Relaxed structures from a DFT study of interstitial H in amorphous Ga-Zn oxide (Ga:Zn = 1:2)

They can include metastable forms and reference structures, such as a clean host or a free molecule. Learned potentials proposed many of the starting structures, and made any amorphous part.

A periodic cell (Ga24HO84Zn48, charge -1), relaxed in r2SCAN:
157
Lattice="12.6194 0 0 0 12.6194 0 0 0 12.6194" pbc="T T T"
O 3.058 0.032 0.074
O 3.092 3.192 0.112
Ga 9.902 0.605 0.323
Zn 11.847 10.34 0.323
O 8.389 12.218 0.27
Zn 1.94 1.66 0.354
O 1.7 8.555 0.4
O 6.725 9.473 0.433
Ga 2.479 10.84 0.397
Zn 3.512 7.485 0.465
Zn 7.623 7.742 0.928
Zn 4.734 0.527 1.018
O 2.168 6.002 1.008
O 9.471 8.698 1.045
Zn 8.389 10.448 1.008
O 11.963 3.732 1.081
Ga 5.137 9.818 1.338
Ga 5.906 3.627 1.44
Ga 2.919 4.428 1.494
O 11.708 7.079 1.526
Ga 1.007 7.288 1.598
O 0.711 1.013 1.691
O 10.288 1.44 1.905
O 4.688 4.937 1.963
O 4.349 8.345 2.047
O 5.277 2.022 2.065
Ga 11.988 2.174 2.08
O 11.96 9.814 2.109
Zn 11.38 5.205 2.225
O 2.229 10.907 2.223
O 5.224 11.485 2.169
Ga 10.715 8.541 2.449
O 7.387 3.862 2.499
O 7.648 7.04 2.686
O 2.388 3.319 2.812
O 8.115 10.429 2.937
Zn 1.566 12.618 3.041
Zn 0.99 9.741 3.12
Zn 6.848 11.902 3.184
O 7.993 0.719 3.283
O 9.808 5.24 3.409
Ga 7.989 5.382 3.353
O 1.523 7.693 3.364
Zn 4.032 2.42 3.526
Ga 9.731 1.159 3.722
Zn 8.015 8.599 3.707
O 3.325 0.656 3.81
Zn 7.303 2.401 3.8
O 0 5.291 3.777
Zn 4.864 5.431 3.842
Zn 3.625 8.328 3.844
Zn 4.012 11.466 3.811
O 11.864 2.515 3.867
Zn 0.929 3.601 4.003
O 10.046 8.787 4.141
O 10.652 12.3 4.214
Zn 9.492 10.836 4.278
Zn 10.647 3.927 4.522
H 4.115 4.017 4.546
O 6.69 5.353 4.775
Ga 0.743 6.632 4.794
O 6.511 8.837 4.837
O 3.348 9.993 4.83
O 9.145 2.545 4.888
O 0.406 9.607 4.913
O 4.384 6.94 4.98
O 5.777 11.794 5.03
O 1.221 12.111 4.968
O 5.832 2.209 5.073
Zn 2.261 1.039 5.479
Zn 11.982 12.3 5.567
O 1.653 2.843 5.66
Zn 6.245 7.13 5.678
Zn 11.382 9.025 5.669
Ga 1.81 10.303 5.811
Ga 6.631 10.335 5.833
Zn 3.005 4.209 5.934
O 1.956 5.808 5.899
O 8.424 10.771 5.945
Ga 5.481 0.708 6.06
Zn 6.182 3.858 6.078
O 12.14 7.281 6.101
O 11.102 4.037 6.427
Zn 3.317 6.992 6.665
O 11.122 10.714 6.708
O 3.749 0.87 6.781
Zn 0.002 2.827 6.754
Zn 9.344 3.184 6.825
O 12.092 1 6.942
Zn 11.277 5.836 7.069
O 2.135 8.544 7.077
O 4.484 3.835 7.179
O 7.657 4.057 7.286
O 7.21 7.154 7.377
Ga 9.425 10.668 7.488
O 1.662 11.036 7.541
O 6.159 9.934 7.552
O 6.259 0.499 7.721
Ga 0.672 7.857 8.061
Zn 2.887 12.354 8.116
Ga 7.888 5.632 8.184
Zn 10.896 0.667 8.34
Zn 3.945 2.306 8.271
O 9.728 5.782 8.329
O 4.146 6.632 8.344
Zn 12.439 10.917 8.262
Ga 7.218 8.692 8.442
Zn 7.963 0.786 8.453
O 9.572 2.159 8.521
O 0.917 3.175 8.468
O 0.017 6.192 8.511
O 12.033 9.061 8.618
O 9.009 9.2 8.555
O 9.37 12.128 8.562
Zn 5.005 4.975 8.687
Zn 2.824 9.645 8.661
Zn 5.726 11.463 8.679
Ga 0.681 4.727 9.384
O 3.886 11.117 9.361
O 2.909 1.126 9.487
Zn 0.994 1.584 9.476
O 12.429 12.488 9.499
O 6.676 5.518 9.67
O 1.835 8.326 9.713
Zn 10.522 8.61 9.736
O 4.749 3.276 9.897
Zn 3.088 6.865 9.945
Ga 10.372 5.455 10.033
O 6.321 8.476 10.023
O 2.207 5.155 10.232
O 7.521 1.67 10.31
Ga 9.184 2.515 10.286
O 6.736 11.213 10.255
O 11.834 4.444 10.496
O 9.106 4.27 10.694
Ga 6.012 6.894 10.83
O 10.023 7.037 10.812
Zn 3.788 12.533 10.846
Ga 5.914 2.38 11.001
Zn 3.276 3.894 11.036
Zn 0.877 8.943 11.237
Zn 5.786 9.908 11.236
Ga 12.609 12.479 11.348
Zn 7.245 12.542 11.429
O 0.577 1.641 11.46
O 4.304 6.824 11.462
O 11.589 9.102 11.477
O 10.241 1.857 11.608
Zn 7.619 4.872 11.602
O 5.399 0.767 11.719
O 1.045 10.979 11.82
Zn 11.805 3.097 11.885
O 7.126 6.536 12.233
O 6.409 3.561 12.303
Zn 10.693 7.67 12.442
O 4.114 10.098 12.395
O 11.22 12.057 12.437

A periodic cell (Ga24HO84Zn48, charge -1), relaxed in HSE06:
157
Lattice="12.6194 0 0 0 12.6194 0 0 0 12.6194" pbc="T T T"
O 3.064 0.057 0.071
O 3.078 3.203 0.112
Ga 9.901 0.605 0.313
Zn 1.928 1.671 0.349
Zn 11.849 10.359 0.328
O 8.401 12.21 0.25
O 1.688 8.526 0.42
O 6.71 9.468 0.444
Ga 2.489 10.884 0.406
Zn 3.499 7.479 0.48
Zn 7.62 7.738 0.929
Zn 4.752 0.523 1.011
O 2.171 5.99 1.026
O 9.467 8.699 1.041
Zn 8.376 10.446 1.006
O 11.933 3.718 1.067
Ga 5.123 9.821 1.34
Ga 5.908 3.628 1.446
Ga 2.927 4.422 1.501
O 11.699 7.078 1.525
Ga 0.996 7.26 1.609
O 0.712 1.03 1.698
O 10.284 1.425 1.898
O 4.692 4.931 1.969
O 5.279 2.025 2.055
Ga 11.973 2.171 2.07
O 4.344 8.354 2.054
O 11.95 9.812 2.104
Zn 11.367 5.197 2.216
O 2.215 10.916 2.221
O 5.221 11.482 2.171
Ga 10.711 8.542 2.438
O 7.383 3.867 2.502
O 7.661 7.035 2.684
O 2.405 3.316 2.817
O 8.109 10.432 2.934
Zn 1.567 0.004 3.041
Zn 0.98 9.726 3.109
Zn 6.847 11.895 3.2
O 7.986 0.72 3.259
O 9.804 5.217 3.408
Ga 7.992 5.381 3.354
O 1.508 7.694 3.361
Zn 4.035 2.408 3.509
Ga 9.719 1.149 3.709
O 0.034 5.276 3.714
Zn 8.023 8.599 3.703
O 3.326 0.652 3.82
Zn 7.312 2.398 3.799
Zn 4.869 5.44 3.848
Zn 4.017 11.467 3.816
O 11.862 2.513 3.852
Zn 3.61 8.324 3.851
Zn 0.931 3.584 3.992
O 10.043 8.8 4.121
O 10.638 12.303 4.214
Zn 9.494 10.827 4.274
Zn 10.642 3.906 4.521
H 4.139 4.009 4.561
O 6.696 5.356 4.773
Ga 0.722 6.608 4.769
O 3.334 9.999 4.831
O 9.146 2.526 4.883
O 6.536 8.834 4.852
O 0.41 9.625 4.912
O 4.386 6.947 4.991
O 5.783 11.785 5.039
O 1.214 12.129 4.972
O 5.854 2.195 5.083
Zn 2.272 1.045 5.483
Zn 11.968 12.308 5.566
O 1.644 2.841 5.663
Zn 6.25 7.129 5.68
Zn 11.396 9.008 5.66
Ga 1.798 10.344 5.792
Ga 6.646 10.33 5.838
Zn 2.993 4.206 5.94
O 1.955 5.808 5.865
O 8.429 10.775 5.947
O 12.054 7.227 5.977
Ga 5.491 0.7 6.063
Zn 6.175 3.856 6.073
O 11.096 4.038 6.423
Zn 3.291 6.989 6.665
O 11.124 10.7 6.712
O 3.763 0.865 6.781
Zn 12.612 2.822 6.761
Zn 9.345 3.189 6.825
O 12.074 0.997 6.949
Zn 11.269 5.85 7.057
O 2.124 8.53 7.117
O 4.483 3.832 7.182
O 7.656 4.063 7.28
O 7.213 7.149 7.387
Ga 9.43 10.668 7.484
O 1.677 11.036 7.533
O 6.174 9.925 7.551
O 6.266 0.483 7.719
Zn 2.907 12.349 8.115
Ga 7.89 5.629 8.182
Ga 0.725 7.88 8.183
Zn 12.452 10.918 8.247
Zn 3.958 2.3 8.272
O 9.726 5.774 8.333
O 4.126 6.617 8.348
Zn 10.887 0.664 8.353
Ga 7.227 8.686 8.442
Zn 7.966 0.789 8.452
O 9.559 2.157 8.525
O 0.894 3.183 8.48
O 0.043 6.205 8.479
O 12.047 9.066 8.636
O 9.011 9.206 8.554
O 9.364 12.122 8.554
Zn 5.006 4.973 8.684
Zn 2.848 9.647 8.651
Zn 5.746 11.446 8.685
Ga 0.672 4.74 9.379
O 3.898 11.123 9.356
O 2.906 1.126 9.479
Zn 0.997 1.589 9.478
O 12.431 12.486 9.498
O 6.676 5.516 9.666
Zn 10.523 8.629 9.746
O 1.863 8.344 9.758
O 4.742 3.275 9.909
Ga 10.359 5.458 10.037
Zn 3.102 6.854 9.965
O 6.326 8.469 10.017
O 2.186 5.162 10.245
O 7.513 1.683 10.31
Ga 9.174 2.521 10.283
O 6.733 11.211 10.272
O 11.83 4.465 10.49
O 9.107 4.269 10.702
Ga 6.023 6.891 10.826
O 10.046 7.042 10.808
Zn 3.794 12.545 10.841
Ga 5.911 2.387 11.007
Zn 3.265 3.9 11.036
Zn 5.803 9.893 11.249
Zn 0.889 8.956 11.282
Ga 12.61 12.481 11.341
Zn 7.249 12.554 11.42
O 0.57 1.64 11.455
O 4.324 6.839 11.474
O 11.596 9.115 11.486
O 10.228 1.858 11.6
Zn 7.618 4.866 11.613
O 5.405 0.774 11.715
O 1.052 10.993 11.839
Zn 11.792 3.104 11.868
O 7.155 6.547 12.211
O 6.406 3.562 12.309
Zn 10.696 7.685 12.441
O 4.107 10.122 12.405
O 11.226 12.07 12.43

A periodic cell (Ga24HO84Zn48, charge +1), relaxed in r2SCAN:
157
Lattice="12.6194 0 0 0 12.6194 0 0 0 12.6194" pbc="T T T"
O 3.11 0.055 0.057
O 3.158 3.153 0.236
O 8.418 12.279 0.247
Ga 9.934 0.66 0.338
Zn 1.947 1.658 0.332
Zn 3.292 7.619 0.36
O 6.775 9.497 0.383
Zn 11.811 10.376 0.394
Ga 2.521 10.93 0.429
Zn 7.965 7.849 0.599
O 1.523 8.387 0.585
Zn 4.812 0.485 0.968
O 11.921 3.748 1.038
O 9.553 8.792 1.009
Zn 8.397 10.544 1.028
O 2.337 5.932 1.055
Ga 5.204 9.762 1.335
Ga 6.112 3.469 1.405
Ga 3.204 4.446 1.589
Zn 5.738 6.651 1.611
O 11.677 7.072 1.569
O 5.009 4.917 1.705
O 0.814 1.173 1.805
Ga 1.036 6.943 1.856
O 10.317 1.444 1.968
O 5.404 1.927 2.049
O 4.562 8.163 2.032
Ga 11.991 2.24 2.105
Zn 11.354 5.17 2.23
O 11.938 9.883 2.188
O 2.251 10.903 2.241
O 5.206 11.42 2.152
O 7.533 3.801 2.523
O 7.53 6.981 2.482
Ga 10.753 8.546 2.466
O 8.075 10.426 2.926
Zn 1.033 9.639 3.073
Zn 1.539 12.581 3.064
O 2.897 3.644 3.187
Zn 6.8 11.88 3.208
O 7.918 0.72 3.291
Ga 8.055 5.378 3.28
O 0.386 5.539 3.323
O 1.734 7.742 3.434
Zn 4.182 2.265 3.528
O 9.851 5.321 3.476
Zn 7.957 8.565 3.618
Ga 9.649 1.08 3.72
O 3.328 0.595 3.829
O 12.01 2.825 3.827
Zn 3.97 11.389 3.794
Zn 7.316 2.409 3.893
Zn 1.122 3.754 3.913
Zn 3.706 8.168 3.966
O 9.956 8.757 4.099
O 10.626 12.279 4.229
H 5.891 5.589 4.344
Zn 9.493 10.775 4.269
Zn 10.567 3.89 4.552
O 6.747 5.37 4.766
Ga 0.779 6.707 4.778
O 6.505 8.832 4.804
O 3.364 9.924 4.849
O 9.149 2.503 4.904
O 0.431 9.506 4.91
O 5.712 2.28 5.038
O 5.763 11.801 5.031
O 1.2 12.076 4.972
O 4.428 6.868 5.182
Zn 2.225 1.039 5.461
O 1.626 2.85 5.615
Zn 11.96 12.249 5.586
Zn 11.376 8.974 5.658
O 11.914 7.138 5.795
Ga 1.803 10.287 5.787
Ga 6.64 10.334 5.816
Zn 6.114 7.285 5.902
O 8.427 10.757 5.94
Ga 5.42 0.715 6.035
O 1.858 5.821 5.965
Zn 6.106 3.874 6.136
Zn 2.771 4.217 6.277
O 11.072 4.052 6.432
Zn 12.576 2.814 6.686
Zn 3.291 6.98 6.74
O 11.133 10.664 6.692
O 3.711 0.883 6.779
O 12.1 0.983 6.931
Zn 9.333 3.231 6.883
Zn 11.257 5.876 7.062
O 4.418 3.843 7.189
O 2.116 8.494 7.213
O 7.621 4.123 7.269
O 7.215 7.212 7.455
O 6.159 9.94 7.544
Ga 9.439 10.672 7.477
O 1.663 11.004 7.529
O 6.239 0.561 7.685
Zn 2.852 12.343 8.103
Ga 7.883 5.674 8.217
Zn 10.9 0.691 8.339
Zn 3.944 2.279 8.297
Ga 0.734 7.898 8.328
Zn 12.441 10.903 8.258
Zn 7.969 0.808 8.401
O 0.935 3.189 8.395
O 9.721 5.816 8.358
O 4.136 6.599 8.441
O 9.588 2.195 8.534
O 0.025 6.217 8.494
Ga 7.239 8.768 8.506
O 9.372 12.156 8.514
O 9.023 9.25 8.61
Zn 5.724 11.506 8.636
O 12.009 9.062 8.663
Zn 2.849 9.649 8.695
Zn 4.961 4.938 8.771
Zn 0.972 1.602 9.437
Ga 0.657 4.714 9.35
O 3.9 11.129 9.366
O 2.884 1.12 9.475
O 12.438 12.484 9.496
O 6.673 5.545 9.734
Zn 10.498 8.67 9.819
O 4.723 3.278 9.945
O 1.86 8.358 9.872
Zn 3.028 6.808 10
Ga 10.355 5.492 10.066
O 6.366 8.496 10.096
O 7.536 1.654 10.241
O 2.18 5.086 10.25
O 6.728 11.208 10.214
Ga 9.171 2.553 10.296
O 11.814 4.449 10.46
O 9.077 4.314 10.709
Ga 5.92 6.92 10.812
Zn 3.801 12.573 10.806
O 10.003 7.057 10.913
Ga 5.948 2.354 10.965
Zn 3.228 3.872 11.151
Zn 5.741 9.963 11.23
Ga 0.015 12.467 11.34
O 0.603 1.642 11.449
Zn 0.888 8.944 11.418
Zn 7.313 12.53 11.36
O 4.257 6.834 11.511
O 11.589 9.163 11.507
O 10.239 1.89 11.609
Zn 7.57 4.938 11.584
O 5.433 0.739 11.675
Zn 11.816 3.104 11.854
O 1.075 10.979 11.881
O 6.605 3.44 12.274
O 6.889 6.531 12.408
Zn 10.907 7.634 12.468
O 4.059 9.959 12.464
O 11.282 12.123 12.5

A periodic cell (Ga24HO84Zn48, charge +1), relaxed in HSE06:
157
Lattice="12.6194 0 0 0 12.6194 0 0 0 12.6194" pbc="T T T"
O 3.109 0.07 0.051
O 3.137 3.17 0.24
O 8.433 12.269 0.232
Ga 9.936 0.659 0.332
Zn 1.937 1.665 0.331
Zn 3.284 7.605 0.375
O 6.769 9.492 0.392
Zn 11.82 10.389 0.387
Ga 2.526 10.952 0.427
Zn 7.957 7.848 0.6
O 1.516 8.371 0.59
Zn 4.82 0.48 0.962
O 11.896 3.745 1.037
O 9.552 8.781 1.007
Zn 8.396 10.539 1.024
O 2.336 5.929 1.078
Ga 5.194 9.763 1.33
Ga 6.107 3.473 1.401
Ga 3.204 4.445 1.599
Zn 5.739 6.649 1.613
O 11.675 7.071 1.575
O 5.006 4.917 1.698
O 0.812 1.195 1.813
Ga 1.03 6.938 1.863
O 10.32 1.432 1.963
O 5.394 1.936 2.036
O 4.562 8.166 2.025
Ga 11.98 2.244 2.102
Zn 11.352 5.172 2.238
O 11.933 9.88 2.176
O 2.241 10.915 2.231
O 5.21 11.415 2.152
O 7.52 3.805 2.521
O 7.53 6.974 2.482
Ga 10.755 8.546 2.455
O 8.083 10.424 2.921
Zn 1.027 9.639 3.059
Zn 1.542 12.59 3.058
O 2.907 3.651 3.198
Zn 6.806 11.867 3.218
O 7.915 0.717 3.267
Ga 8.049 5.374 3.28
O 0.39 5.543 3.321
O 1.721 7.744 3.437
Zn 4.189 2.263 3.524
O 9.838 5.303 3.474
Zn 7.971 8.563 3.611
Ga 9.639 1.071 3.707
O 3.327 0.601 3.832
O 12.007 2.843 3.812
Zn 3.976 11.4 3.788
Zn 7.319 2.401 3.881
Zn 1.123 3.754 3.913
Zn 3.689 8.171 3.974
O 9.967 8.755 4.087
O 10.614 12.28 4.225
Zn 9.496 10.768 4.272
H 5.888 5.594 4.357
Zn 10.555 3.874 4.557
O 6.744 5.365 4.763
Ga 0.783 6.698 4.777
O 6.537 8.839 4.813
O 3.35 9.941 4.837
O 9.144 2.485 4.897
O 0.431 9.534 4.9
O 5.726 2.268 5.042
O 5.775 11.795 5.038
O 1.192 12.1 4.97
O 4.438 6.891 5.191
Zn 2.236 1.049 5.462
O 1.616 2.852 5.623
Zn 11.391 8.969 5.647
Zn 11.947 12.26 5.583
O 11.921 7.132 5.786
Ga 1.793 10.33 5.761
Ga 6.657 10.335 5.823
O 1.877 5.822 5.948
Zn 6.129 7.299 5.897
O 8.437 10.761 5.945
Ga 5.43 0.708 6.037
Zn 6.108 3.868 6.134
Zn 2.769 4.213 6.273
O 11.061 4.054 6.433
Zn 12.568 2.811 6.701
Zn 3.292 6.985 6.748
O 11.135 10.659 6.695
O 3.723 0.876 6.775
O 12.071 0.987 6.933
Zn 9.332 3.231 6.891
Zn 11.259 5.878 7.062
O 4.419 3.835 7.187
O 2.11 8.483 7.228
O 7.618 4.124 7.272
O 7.218 7.204 7.463
O 6.177 9.928 7.543
Ga 9.446 10.669 7.478
O 1.672 11.004 7.513
O 6.244 0.542 7.682
Zn 2.871 12.334 8.099
Ga 7.884 5.669 8.219
Zn 12.453 10.898 8.248
Zn 3.957 2.268 8.296
Ga 0.736 7.897 8.341
Zn 10.892 0.684 8.353
Zn 7.969 0.803 8.409
O 0.912 3.194 8.413
O 9.716 5.812 8.365
O 9.574 2.187 8.54
O 0.035 6.216 8.487
O 4.131 6.584 8.451
Ga 7.251 8.758 8.506
O 9.367 12.145 8.516
O 9.026 9.25 8.608
Zn 5.734 11.483 8.64
O 12.017 9.062 8.671
Zn 2.844 9.644 8.687
Zn 4.964 4.928 8.768
Zn 0.978 1.605 9.447
Ga 0.649 4.721 9.361
O 3.901 11.126 9.356
O 2.884 1.115 9.466
O 12.439 12.482 9.496
O 6.671 5.544 9.733
Zn 10.504 8.674 9.824
O 1.861 8.358 9.879
O 4.721 3.27 9.952
Zn 3.025 6.803 10.006
Ga 10.346 5.493 10.07
O 6.38 8.484 10.093
O 7.531 1.66 10.246
O 6.726 11.207 10.225
Ga 9.164 2.555 10.297
O 2.165 5.087 10.265
O 11.808 4.464 10.468
O 9.073 4.312 10.708
Ga 5.919 6.916 10.809
Zn 3.803 12.573 10.8
O 10.014 7.056 10.914
Ga 5.947 2.352 10.97
Zn 3.231 3.877 11.152
Zn 5.767 9.945 11.237
Ga 0.014 12.469 11.333
O 0.595 1.641 11.449
Zn 0.896 8.948 11.427
Zn 7.317 12.537 11.356
O 4.26 6.854 11.51
O 11.596 9.164 11.513
O 10.226 1.894 11.609
Zn 7.563 4.932 11.58
O 5.436 0.739 11.672
Zn 11.803 3.111 11.853
O 1.077 10.989 11.887
O 6.596 3.44 12.273
O 6.889 6.529 12.4
Zn 10.913 7.641 12.468
O 4.06 9.986 12.467
O 11.285 12.132 12.49

A periodic cell (Ga24HO84Zn48, charge -1), relaxed in r2SCAN:
157
Lattice="12.6194 0 0 0 12.6194 0 0 0 12.6194" pbc="T T T"
O 3.107 0.016 0.089
O 8.439 12.181 0.244
Ga 9.933 0.59 0.312
Zn 2.02 1.698 0.296
O 3.156 3.254 0.266
Zn 11.846 10.338 0.336
Zn 3.533 7.463 0.432
O 1.726 8.487 0.407
O 6.738 9.461 0.421
Ga 2.511 10.841 0.421
Zn 7.652 7.724 0.842
Zn 4.796 0.507 1.013
O 11.959 3.702 1.007
O 9.467 8.623 1.047
Zn 8.393 10.425 1.017
O 2.293 5.988 1.143
Ga 6.057 3.598 1.443
Ga 5.177 9.747 1.382
O 11.752 7.078 1.5
Ga 1.052 7.236 1.627
O 0.855 1.156 1.741
Ga 3.163 4.483 1.671
O 10.319 1.403 1.912
O 4.951 5.026 1.873
O 5.385 1.997 2.04
Ga 12.003 2.177 2.054
Zn 11.444 5.18 2.141
O 4.476 8.197 2.101
O 11.892 9.828 2.126
O 2.191 10.879 2.228
O 5.23 11.427 2.187
O 7.584 3.793 2.438
Ga 10.718 8.487 2.452
O 7.424 6.996 2.615
O 8.096 10.395 2.938
Zn 1.601 12.613 3.039
Zn 0.904 9.78 3.148
O 2.836 3.607 3.223
Zn 5.439 6.393 3.208
Zn 6.857 11.891 3.204
Ga 8.092 5.354 3.291
O 7.963 0.732 3.352
O 9.905 5.34 3.352
O 1.489 7.75 3.38
Zn 4.229 2.32 3.577
O 0.14 5.271 3.612
Ga 9.72 1.132 3.712
Zn 7.998 8.539 3.706
O 3.358 0.63 3.8
O 11.947 2.579 3.823
Zn 3.452 8.344 3.848
Zn 7.353 2.462 3.879
Zn 1.057 3.583 3.949
Zn 4.056 11.458 3.864
O 10.002 8.746 4.119
O 10.643 12.283 4.227
Zn 9.5 10.794 4.27
Zn 10.705 3.96 4.466
O 6.792 5.404 4.612
O 9.212 2.576 4.837
Ga 0.708 6.595 4.75
O 4.39 6.974 4.822
O 3.326 10.004 4.846
O 6.55 8.749 4.904
O 5.746 2.326 5.049
O 0.364 9.633 4.952
O 5.803 11.808 5.049
O 1.214 12.11 4.955
Zn 2.282 1.018 5.479
O 1.585 2.783 5.649
Zn 11.98 12.262 5.582
Zn 11.359 8.988 5.711
Zn 6.204 7.017 5.798
Ga 1.791 10.308 5.829
Ga 6.647 10.301 5.829
O 1.926 5.84 5.892
O 12.001 7.192 5.915
O 8.438 10.749 5.939
Zn 6.078 4.098 6.03
Ga 5.466 0.765 6.059
O 11.137 4.039 6.382
Zn 2.668 4.189 6.354
Zn 3.384 6.993 6.547
Zn 12.574 2.774 6.739
O 11.114 10.694 6.734
O 3.743 0.788 6.764
Zn 9.374 3.231 6.798
H 5.61 5.612 6.783
O 12.1 0.951 6.981
Zn 11.29 5.843 7.067
O 2.17 8.53 7.078
O 4.26 3.662 7.21
O 7.677 4.039 7.203
O 7.392 7.246 7.397
Ga 9.412 10.692 7.502
O 6.195 9.956 7.563
O 1.668 11.011 7.563
O 6.278 0.533 7.694
Ga 7.889 5.622 8.107
Zn 2.949 12.285 8.111
Ga 0.797 7.85 8.179
O 9.746 5.717 8.305
O 3.937 6.578 8.345
Zn 12.45 10.887 8.269
Zn 10.885 0.656 8.372
Zn 7.978 0.89 8.383
Zn 3.815 2.29 8.411
O 1.055 3.174 8.403
O 9.601 2.192 8.512
Zn 5.016 5.001 8.469
O 0.113 6.165 8.451
Ga 7.256 8.73 8.486
O 9.329 12.168 8.546
O 12.07 9.011 8.588
O 9.033 9.276 8.649
Zn 2.926 9.6 8.636
Zn 5.792 11.498 8.672
Zn 0.988 1.561 9.426
Ga 0.718 4.69 9.375
O 3.952 11.073 9.376
O 2.881 1.024 9.517
O 12.425 12.464 9.512
O 6.651 5.489 9.587
Zn 10.559 8.605 9.727
O 1.884 8.352 9.762
O 4.702 3.302 9.974
Ga 10.372 5.403 10.005
Zn 3.024 6.788 9.995
O 6.212 8.465 9.981
O 7.526 1.664 10.284
Ga 9.19 2.51 10.283
O 6.748 11.176 10.271
O 11.812 4.32 10.362
O 2.08 5.153 10.448
O 9.125 4.252 10.731
Ga 5.98 6.848 10.745
O 10.141 7.003 10.785
Zn 3.828 12.491 10.851
Ga 5.908 2.366 10.983
Zn 3.397 4.088 11.214
Zn 5.762 9.892 11.238
Zn 0.9 8.955 11.275
Ga 0.048 12.467 11.349
O 0.636 1.631 11.438
Zn 7.295 12.535 11.393
Zn 7.582 4.862 11.532
O 4.307 6.652 11.469
O 11.603 9.127 11.478
O 10.262 1.811 11.575
O 5.433 0.736 11.708
Zn 11.831 3.058 11.824
O 1.093 10.964 11.83
O 7.173 6.569 12.106
O 6.479 3.509 12.287
Zn 10.742 7.655 12.427
O 4.109 9.991 12.463
O 11.322 12.097 12.507

A periodic cell (Ga24HO84Zn48, charge -1), relaxed in HSE06:
157
Lattice="12.6194 0 0 0 12.6194 0 0 0 12.6194" pbc="T T T"
O 3.108 0.044 0.084
O 8.46 12.169 0.235
Ga 9.941 0.589 0.312
Zn 1.999 1.703 0.307
O 3.137 3.257 0.266
Zn 11.861 10.352 0.332
Zn 3.514 7.462 0.446
O 1.704 8.452 0.425
O 6.726 9.457 0.429
Ga 2.518 10.887 0.422
Zn 7.642 7.717 0.841
Zn 4.809 0.504 1.012
O 11.93 3.698 1.009
O 9.459 8.617 1.043
Zn 8.389 10.416 1.014
O 2.297 5.975 1.153
Ga 6.06 3.6 1.445
Ga 5.162 9.756 1.374
O 11.742 7.078 1.506
Ga 3.167 4.475 1.672
Ga 1.044 7.2 1.651
O 0.846 1.173 1.758
O 10.321 1.389 1.916
O 4.951 5.019 1.877
O 5.376 2.007 2.033
Ga 11.991 2.184 2.06
O 4.469 8.215 2.097
O 11.879 9.832 2.117
Zn 11.438 5.177 2.157
O 2.175 10.896 2.217
O 5.225 11.426 2.19
O 7.577 3.794 2.446
Ga 10.716 8.489 2.437
O 7.431 6.986 2.615
O 8.097 10.39 2.934
Zn 1.602 0 3.042
Zn 0.898 9.769 3.125
O 2.846 3.603 3.221
Zn 5.436 6.369 3.229
Zn 6.855 11.869 3.216
O 7.944 0.728 3.312
Ga 8.091 5.351 3.29
O 9.898 5.311 3.365
O 1.496 7.765 3.381
O 0.206 5.313 3.544
Zn 4.231 2.314 3.573
Ga 9.691 1.104 3.697
Zn 8 8.536 3.697
O 3.357 0.631 3.814
O 11.955 2.619 3.814
Zn 3.461 8.35 3.846
Zn 7.346 2.447 3.871
Zn 1.065 3.611 3.948
Zn 4.061 11.464 3.871
O 10.005 8.74 4.102
O 10.626 12.276 4.218
Zn 9.504 10.772 4.27
Zn 10.659 3.916 4.476
O 6.797 5.402 4.612
Ga 0.719 6.599 4.741
O 9.198 2.531 4.843
O 4.404 6.99 4.831
O 3.314 10.013 4.84
O 6.57 8.755 4.909
O 0.361 9.653 4.938
O 1.208 12.127 4.959
O 5.751 2.315 5.057
O 5.811 11.802 5.06
Zn 2.285 1.03 5.485
Zn 11.966 12.261 5.571
O 1.573 2.79 5.65
Zn 11.374 8.974 5.695
Zn 6.227 7.024 5.796
Ga 1.78 10.335 5.809
Ga 6.661 10.298 5.835
O 1.937 5.839 5.874
O 11.982 7.168 5.87
O 8.445 10.75 5.94
Zn 6.092 4.091 6.032
Ga 5.471 0.757 6.063
O 11.118 4.038 6.378
Zn 2.656 4.183 6.366
Zn 3.368 7.006 6.547
Zn 12.556 2.764 6.734
O 11.115 10.68 6.731
O 3.75 0.79 6.767
Zn 9.374 3.218 6.817
H 5.622 5.613 6.787
O 12.058 0.95 6.965
Zn 11.286 5.844 7.061
O 2.149 8.529 7.086
O 4.253 3.674 7.224
O 7.683 4.039 7.207
O 7.407 7.24 7.403
Ga 9.42 10.687 7.496
O 1.674 11.015 7.548
O 6.213 9.946 7.563
O 6.275 0.524 7.698
Ga 7.891 5.619 8.11
Zn 2.95 12.286 8.112
Ga 0.8 7.859 8.206
O 9.745 5.713 8.312
O 3.95 6.619 8.344
Zn 12.46 10.885 8.256
Zn 10.88 0.649 8.381
Zn 7.973 0.871 8.403
Zn 3.876 2.272 8.413
O 0.997 3.179 8.412
Zn 5.018 5.04 8.442
O 0.121 6.171 8.435
O 9.592 2.18 8.526
Ga 7.273 8.724 8.483
O 9.328 12.156 8.54
O 12.073 9.015 8.597
O 9.04 9.278 8.644
Zn 2.919 9.597 8.629
Zn 5.793 11.476 8.673
Zn 1.002 1.575 9.441
Ga 0.704 4.703 9.375
O 3.948 11.075 9.362
O 2.885 1.027 9.51
O 12.43 12.467 9.507
O 6.646 5.493 9.586
Zn 10.562 8.617 9.737
O 1.884 8.353 9.773
O 4.713 3.266 9.992
Ga 10.363 5.413 10.012
Zn 3.035 6.79 9.999
O 6.248 8.463 9.984
O 7.531 1.66 10.296
Ga 9.186 2.51 10.289
O 6.739 11.181 10.278
O 11.817 4.365 10.392
O 2.106 5.136 10.404
O 9.124 4.251 10.726
Ga 5.987 6.854 10.745
O 10.144 7.01 10.786
Zn 3.835 12.499 10.846
Ga 5.921 2.354 11.004
Zn 3.375 4.035 11.193
Zn 5.784 9.878 11.245
Zn 0.914 8.947 11.304
Ga 0.048 12.469 11.338
O 0.626 1.631 11.439
Zn 7.306 12.529 11.396
Zn 7.579 4.857 11.528
O 4.316 6.716 11.467
O 11.613 9.129 11.486
O 10.253 1.818 11.583
O 5.446 0.726 11.718
Zn 11.819 3.069 11.825
O 1.097 10.975 11.839
O 7.177 6.564 12.1
O 6.49 3.503 12.295
Zn 10.748 7.664 12.427
O 4.102 10.03 12.464
O 11.326 12.104 12.493
